Relaxed structures: ZrNbRh6

One point defect at a time was put into ZrNbRh6: Zr vacancy; Nb vacancy. The perfect cell has 48 atoms. Its lattice was held, and the atoms relaxed.

ZrNbRh6 (P63/mmc), relaxed in r2SCAN:
{"group": "P6_3/mmc", "cell": {"a": 5.525, "c": 8.955}, "sites": [["Nb", "2a", 0, 0, 0], ["Rh", "6g", 0, 0.5, 0], ["Rh", "6h", 0.1695, 0.339, 0.75], ["Zr", "2c", "1/3", "2/3", 0.25]]}

ZrNbRh6 (P63/mmc), relaxed in PBEsol:
{"group": "P6_3/mmc", "cell": {"a": 5.492, "c": 8.903}, "sites": [["Nb", "2a", 0, 0, 0], ["Rh", "6g", 0, 0.5, 0], ["Rh", "6h", 0.1693, 0.3386, 0.25], ["Zr", "2d", "1/3", "2/3", 0.75]]}

A neutral Zr vacancy in ZrNbRh6 (P63/mmc), 48-atom cell, relaxed in r2SCAN:
{"group": "P-62m", "cell": {"a": 9.57, "c": 8.955}, "sites": [["Nb", "6i", 0, 0.3339, 0.2496], ["Rh", "3f", 0, 0.1633, 0], ["Rh", "3g", 0, 0.502, 0.5], ["Rh", "6i", 0, 0.8384, 0.2562], ["Rh", "6j", 0.1687, 0.5034, 0], ["Rh", "6k", 0.1607, 0.8343, 0.5], ["Rh", "12l", 0.1664, 0.6679, 0.2509], ["Zr", "2d", "1/3", "2/3", 0.5], ["Zr", "3f", 0, 0.6708, 0]]}

A neutral Zr vacancy in ZrNbRh6 (P63/mmc), 48-atom cell, relaxed in PBEsol:
{"group": "P-62m", "cell": {"a": 9.513, "c": 8.903}, "sites": [["Nb", "6i", 0, 0.6662, 0.2503], ["Rh", "3f", 0, 0.4979, 0], ["Rh", "3g", 0, 0.8366, 0.5], ["Rh", "6i", 0, 0.1616, 0.2439], ["Rh", "6j", 0.161, 0.3265, 0], ["Rh", "6k", 0.1686, 0.6654, 0.5], ["Rh", "12l", 0.1664, 0.4986, 0.2492], ["Zr", "2c", "1/3", "2/3", 0], ["Zr", "3g", 0, 0.3294, 0.5]]}

A neutral Nb vacancy in ZrNbRh6 (P63/mmc), 48-atom cell, relaxed in r2SCAN:
{"group": "P-31m", "cell": {"a": 9.57, "c": 8.955}, "sites": [["Nb", "1b", 0, 0, 0.5], ["Nb", "2c", "1/3", "2/3", 0], ["Nb", "2d", "1/3", "2/3", 0.5], ["Rh", "3f", 0, 0.5, 0], ["Rh", "3g", 0, 0.5, 0.5], ["Rh", "6i", 0.1666, 0.3331, 0], ["Rh", "6j", 0.1662, 0.3323, 0.5], ["Rh", "6k", 0, 0.1627, 0.7515], ["Rh", "12l", 0.1634, 0.4963, 0.7492], ["Zr", "6k", 0, 0.334, 0.2495]]}

A neutral Nb vacancy in ZrNbRh6 (P63/mmc), 48-atom cell, relaxed in PBEsol:
{"group": "P-31m", "cell": {"a": 9.513, "c": 8.903}, "sites": [["Nb", "1b", 0, 0, 0.5], ["Nb", "2c", "1/3", "2/3", 0], ["Nb", "2d", "1/3", "2/3", 0.5], ["Rh", "3f", 0, 0.5, 0], ["Rh", "3g", 0, 0.5, 0.5], ["Rh", "6i", 0.1665, 0.3329, 0], ["Rh", "6j", 0.1661, 0.3323, 0.5], ["Rh", "6k", 0, 0.1628, 0.7519], ["Rh", "12l", 0.1636, 0.4964, 0.7493], ["Zr", "6k", 0, 0.334, 0.2495]]}
